Relaxed structures: Fm-3m Cu(111) on C2/m Ga2O3(100)

10 cells of Cu(111) on 3 of Ga2O3(100), with [2-31] along [011]; the film is strained by +0.9% and −4.9% in the plane and +1.4% along its normal. The learned potential PET-MAD placed the film on the substrate, for up to three pairs of terminations. DFT then relaxed up to 6 Å on each side of the interface, with the rest of the substrate held and the rest of the film rigid, and the same atoms of each slab alone.

The strained slab of Fm-3m Cu(111) alone (Cu60), relaxed in r2SCAN+rVV10:
60
Lattice="3.0397 5.807 0 -6.0793 5.807 0 0 0 24" pbc="T T F"
Cu -1.529 1.478 6.802
Cu 0.294 3.22 6.802
Cu -2.138 3.801 6.802
Cu -4.569 4.382 6.803
Cu 2.118 4.963 6.802
Cu -0.314 5.543 6.802
Cu -2.745 6.124 6.803
Cu -5.177 6.705 6.803
Cu -0.921 7.866 6.802
Cu -3.353 8.447 6.802
Cu -0.445 0.507 8.874
Cu -1.053 2.83 8.874
Cu -3.485 3.41 8.874
Cu 0.771 4.572 8.874
Cu -1.661 5.152 8.874
Cu -4.093 5.733 8.875
Cu 0.163 6.895 8.874
Cu -2.269 7.475 8.874
Cu -4.701 8.056 8.874
Cu -2.877 9.798 8.874
Cu 0.034 1.854 10.946
Cu -2.398 2.435 10.946
Cu 1.858 3.596 10.946
Cu -0.574 4.177 10.946
Cu -3.006 4.758 10.946
Cu -5.438 5.338 10.947
Cu 1.25 5.919 10.946
Cu -1.182 6.5 10.946
Cu -3.613 7.08 10.946
Cu -1.79 8.823 10.946
Cu -1.326 1.456 13.031
Cu 0.498 3.198 13.031
Cu -1.934 3.779 13.031
Cu -4.366 4.36 13.031
Cu 2.321 4.941 13.031
Cu -0.11 5.521 13.031
Cu -2.542 6.102 13.031
Cu -4.974 6.683 13.031
Cu -0.718 7.844 13.031
Cu -3.15 8.425 13.031
Cu -0.268 0.488 15.083
Cu -0.876 2.811 15.083
Cu -3.308 3.391 15.083
Cu 0.948 4.553 15.083
Cu -1.484 5.133 15.083
Cu -3.916 5.714 15.083
Cu 0.34 6.876 15.083
Cu -2.092 7.456 15.083
Cu -4.524 8.037 15.083
Cu -2.7 9.779 15.083
Cu 0.182 1.846 17.137
Cu -2.249 2.427 17.137
Cu -0.426 4.169 17.137
Cu -2.857 4.75 17.137
Cu -5.289 5.331 17.137
Cu 1.398 5.911 17.137
Cu -1.033 6.492 17.137
Cu -3.465 7.073 17.137
Cu -1.641 8.815 17.137
Cu -4.073 9.396 17.137
